Relaxed point defects in Ti2O (P-3m1)

Each is one defect in a periodic cell, named by the atoms that it adds and removes. Nearby atoms may have rearranged, and its site needn't be the most stable one. Unless it was free, the lattice is the bulk crystal's, which may come from another functional.

One interstitial He atom (HeO18Ti36), relaxed in r2SCAN with the lattice free:
55
Lattice="-4.4362 -7.6838 0.0001 -4.4363 7.6838 -0.0001 0 25.6126 -9.6548" pbc="T T T"
O -4.435 28.175 -9.654
O -5.91 30.73 -9.654
O -2.959 30.73 -9.654
Ti -4.435 19.634 -8.54
Ti -5.909 17.075 -8.366
Ti -2.961 17.075 -8.366
Ti -7.388 19.636 -8.366
Ti -1.482 19.636 -8.366
Ti -5.914 22.19 -8.366
Ti -2.956 22.19 -8.366
Ti -4.435 14.511 -8.345
Ti -4.435 24.756 -8.35
He -4.435 19.634 -6.606
Ti -4.435 11.106 -6.131
Ti -5.92 13.654 -6.123
Ti -2.95 13.654 -6.123
Ti -7.384 16.214 -6.131
Ti -4.435 16.225 -6.123
Ti -1.486 16.214 -6.131
Ti -6.045 18.704 -6.082
Ti -2.825 18.704 -6.082
Ti -4.435 21.492 -6.082
O -4.435 7.715 -4.815
O -5.885 10.226 -4.815
O -2.985 10.226 -4.815
O -7.41 12.793 -4.84
O -4.435 12.802 -4.827
O -1.46 12.793 -4.84
O -5.915 15.365 -4.827
O -2.955 15.365 -4.827
O -4.435 17.946 -4.839
Ti -4.435 4.266 -3.516
Ti -5.917 6.82 -3.528
Ti -2.953 6.82 -3.528
Ti -7.4 9.39 -3.528
Ti -4.435 9.389 -3.53
Ti -1.469 9.39 -3.528
Ti -5.919 11.956 -3.528
Ti -2.951 11.956 -3.528
Ti -4.435 14.511 -3.525
Ti -4.435 0.848 -1.306
Ti -5.915 3.412 -1.307
Ti -2.955 3.412 -1.307
Ti -7.395 5.975 -1.306
Ti -4.435 5.975 -1.307
Ti -1.475 5.975 -1.306
Ti -5.916 8.534 -1.299
Ti -2.954 8.534 -1.299
Ti -4.435 11.099 -1.299
O -4.435 -2.552 -0.006
O -5.903 -0.009 -0.006
O -2.966 -0.009 -0.006
O -7.36 2.577 -0.032
O -1.509 2.577 -0.032
O -4.435 7.644 -0.032

One O vacancy (O23Ti48), relaxed in r2SCAN:
71
Lattice="0 0 9.6258 8.855 5.1124 0 -8.855 5.1124 0" pbc="T T T"
O -4.428 2.556 0
O -1.481 2.565 0
O 1.481 2.565 0
O 4.428 2.556 0
O -5.893 5.112 0
O -2.952 5.112 0
O 0 5.112 0
O 2.952 5.112 0
O 5.893 5.112 0
O -1.481 7.66 0
O 1.481 7.66 0
Ti -2.936 1.695 1.282
Ti 0 1.724 1.277
Ti 2.936 1.695 1.282
Ti -7.362 4.251 1.277
Ti -4.42 4.256 1.29
Ti -1.476 4.269 1.29
Ti 1.476 4.269 1.29
Ti 4.42 4.256 1.29
Ti 7.362 4.251 1.277
Ti -2.959 6.812 1.29
Ti 0 6.834 1.282
Ti 2.959 6.812 1.29
Ti -1.471 0.849 3.516
Ti 1.471 0.849 3.516
Ti -5.906 3.41 3.507
Ti -2.952 3.408 3.519
Ti 0 3.406 3.507
Ti 2.952 3.408 3.519
Ti 5.906 3.41 3.507
Ti -4.427 5.965 3.519
Ti -1.476 5.964 3.519
Ti 1.476 5.964 3.519
Ti 4.427 5.965 3.519
Ti 0 8.526 3.516
O 0 0 4.813
O -4.428 2.556 4.813
O -1.475 2.555 4.813
O 1.475 2.555 4.813
O 4.428 2.556 4.813
O -5.905 5.112 4.813
O -2.952 5.112 4.813
O 0 5.112 4.813
O 2.952 5.112 4.813
O 5.905 5.112 4.813
O -1.475 7.67 4.813
O 1.475 7.67 4.813
Ti -2.949 1.703 6.118
Ti 0 1.699 6.11
Ti 2.949 1.703 6.118
Ti -7.384 4.263 6.11
Ti -4.427 4.26 6.107
Ti -1.476 4.261 6.107
Ti 1.476 4.261 6.107
Ti 4.427 4.26 6.107
Ti 7.384 4.263 6.11
Ti -2.952 6.817 6.107
Ti 0 6.819 6.118
Ti 2.952 6.817 6.107
Ti -1.493 0.862 8.348
Ti 1.493 0.862 8.348
Ti -5.919 3.417 8.344
Ti -2.959 3.413 8.336
Ti 0 3.391 8.344
Ti 2.959 3.413 8.336
Ti 5.919 3.417 8.344
Ti -4.42 5.968 8.336
Ti -1.476 5.956 8.336
Ti 1.476 5.956 8.336
Ti 4.42 5.968 8.336
Ti 0 8.501 8.348
